Relaxed point defects in CaBi2O6 (P-31m)

Each is one defect in a periodic cell, named by the atoms that it adds and removes. Nearby atoms may have rearranged, and its site needn't be the most stable one. Unless it was free, the lattice is the bulk crystal's, which may come from another functional.

One interstitial Cu atom (Bi12Ca6CuO36, charge +1), loosely relaxed in r2SCAN:
55
Lattice="0 -9.5856 0 -8.3013 -4.7928 0 0 0 -10.002" pbc="T T T"
O -6.464 -11.307 -8.796
O -1.025 -7.927 -8.764
O -0.83 -4.725 -8.779
O -3.791 -3.033 -8.663
O -3.511 -9.566 -8.644
O -6.504 -7.893 -8.618
O -3.731 -6.486 -8.607
O -6.336 -4.805 -8.631
O -1.002 -1.749 -8.65
Bi -8.299 -11.169 -7.854
Bi -5.544 -12.772 -7.492
Bi -2.77 -11.179 -7.498
Bi -2.746 -7.984 -7.475
Bi -5.529 -6.391 -7.481
Bi -0.003 -3.199 -7.487
O -7.384 -12.5 -6.378
O -4.555 -11.273 -6.357
O -7.606 -9.712 -6.387
O -1.6 -6.512 -6.369
O -1.793 -3.089 -6.352
O -1.954 -9.586 -6.347
O -4.512 -7.843 -6.315
O -7.301 -6.53 -6.325
O -4.77 -4.786 -6.328
Cu -8.298 -11.204 -5.024
Ca -5.492 -9.556 -5.026
Ca -2.814 -4.768 -5.021
Ca -0.005 -0.06 -5.014
O -6.712 -11.316 -3.684
O -3.538 -9.582 -3.713
O -6.511 -7.89 -3.689
O -0.929 -7.732 -3.654
O -3.754 -6.49 -3.683
O -0.684 -4.943 -3.672
O -6.349 -4.799 -3.697
O -3.788 -3.052 -3.727
O -1.009 -1.749 -3.718
Bi -5.558 -12.778 -2.572
Bi -2.776 -11.185 -2.556
Bi 0 -3.214 -2.558
Bi -2.764 -7.986 -2.548
Bi -5.542 -6.39 -2.544
Bi -0.01 -6.394 -2.19
O -4.572 -11.284 -1.43
O -1.969 -9.598 -1.408
O -4.52 -7.834 -1.384
O -7.308 -6.549 -1.394
O -4.795 -4.777 -1.402
O -1.801 -3.103 -1.422
O -7.276 -12.726 -1.272
O -7.485 -9.533 -1.263
O -1.852 -6.509 -1.256
Ca -5.427 -9.528 -0.02
Ca -2.883 -4.732 -0.021
Ca -0.003 -0.118 -0.021

One interstitial Cu atom (Bi12Ca6CuO36, charge +3, atomic moments summing to 1.9 μB), loosely relaxed in r2SCAN:
55
Lattice="0 -9.5856 0 -8.3013 -4.7928 0 0 0 -10.002" pbc="T T T"
Ca -5.42 -9.556 -9.995
Ca -8.294 -4.948 -9.994
Ca -2.858 -4.767 -9.995
O -6.445 -11.377 -8.737
O -1.051 -7.938 -8.732
O -0.776 -4.745 -8.732
O -3.507 -9.592 -8.62
O -3.787 -3.085 -8.631
O -0.98 -1.793 -8.619
O -6.494 -7.965 -8.525
O -3.706 -6.498 -8.526
O -6.373 -4.816 -8.53
Bi -8.289 -11.214 -7.841
Bi -2.761 -1.628 -7.498
Bi -2.747 -8.03 -7.431
Bi -5.524 -6.424 -7.419
Bi -5.519 -3.219 -7.441
Bi -0.002 -3.231 -7.433
O -7.44 -12.537 -6.308
O -4.543 -11.319 -6.328
O -7.567 -9.817 -6.306
O -1.95 -9.622 -6.325
O -1.554 -6.499 -6.302
O -1.783 -3.127 -6.331
O -4.468 -7.839 -6.243
O -7.28 -6.627 -6.247
O -4.824 -4.799 -6.25
Cu -8.293 -11.217 -4.996
Ca -5.44 -9.573 -4.993
Ca -8.288 -4.922 -4.993
Ca -2.846 -4.773 -4.994
O -6.725 -11.294 -3.683
O -3.463 -9.591 -3.738
O -6.5 -7.917 -3.66
O -0.842 -7.75 -3.683
O -3.741 -6.519 -3.659
O -0.707 -5.025 -3.685
O -6.33 -4.826 -3.661
O -3.814 -3.048 -3.74
O -1.003 -1.838 -3.744
Bi -8.279 -8.025 -2.555
Bi -2.761 -8.008 -2.553
Bi -2.759 -1.629 -2.57
Bi -5.525 -6.418 -2.489
Bi -5.531 -3.238 -2.549
Bi -8.293 -11.216 -2.15
O -4.576 -11.284 -1.461
O -1.905 -9.605 -1.466
O -1.784 -3.164 -1.459
O -4.493 -7.876 -1.361
O -7.303 -6.586 -1.365
O -4.778 -4.801 -1.357
O -7.231 -12.732 -1.253
O -7.508 -9.54 -1.257
O -1.835 -6.581 -1.256

One interstitial Cu atom (Bi12Ca6CuO36, charge +2, atomic moments summing to 1 μB), loosely relaxed in r2SCAN:
55
Lattice="0 -9.5856 0 -8.3013 -4.7928 0 0 0 -10.002" pbc="T T T"
Ca -8.299 -4.95 -9.985
Ca -2.845 -4.778 -9.997
O -6.439 -11.358 -8.756
O -1.051 -7.955 -8.766
O -0.789 -4.781 -8.71
O -3.499 -9.624 -8.64
O -3.746 -6.546 -8.583
O -6.329 -4.864 -8.6
O -3.769 -3.106 -8.631
O -0.98 -1.813 -8.598
O -6.516 -8.005 -8.525
Bi -8.281 -11.258 -7.823
Bi -2.755 -8.041 -7.463
Bi -5.529 -3.247 -7.48
Bi -2.764 -1.641 -7.481
Bi -5.536 -6.455 -7.444
Bi -0.011 -3.268 -7.42
O -7.383 -12.617 -6.407
O -1.622 -6.544 -6.371
O -4.55 -11.343 -6.34
O -7.631 -9.841 -6.268
O -1.952 -9.63 -6.332
O -4.497 -7.89 -6.282
O -7.293 -6.626 -6.263
O -4.807 -4.832 -6.291
O -1.79 -3.139 -6.312
Ca -5.469 -9.607 -4.984
Cu -0.149 -6.337 -4.983
Ca -8.27 -4.881 -5.009
Ca -2.867 -4.763 -4.994
O -3.476 -9.577 -3.723
O -0.859 -7.683 -3.706
O -3.737 -6.507 -3.676
O -6.315 -4.81 -3.659
O -3.787 -3.037 -3.713
O -0.977 -1.781 -3.702
O -6.667 -11.303 -3.614
O -6.501 -7.911 -3.648
O -0.716 -4.934 -3.589
Bi -2.738 -7.981 -2.564
Bi -8.278 -8.004 -2.513
Bi -5.519 -6.407 -2.506
Bi -5.526 -3.208 -2.533
Bi -2.746 -1.602 -2.549
Bi -8.259 -11.191 -2.151
O -1.895 -9.568 -1.46
O -4.536 -11.287 -1.414
O -4.479 -7.859 -1.379
O -4.75 -4.793 -1.376
O -1.773 -3.095 -1.396
O -7.275 -6.567 -1.341
O -1.817 -6.556 -1.264
O -7.244 -12.745 -1.243
O -7.49 -9.525 -1.212
Ca -5.413 -9.552 0
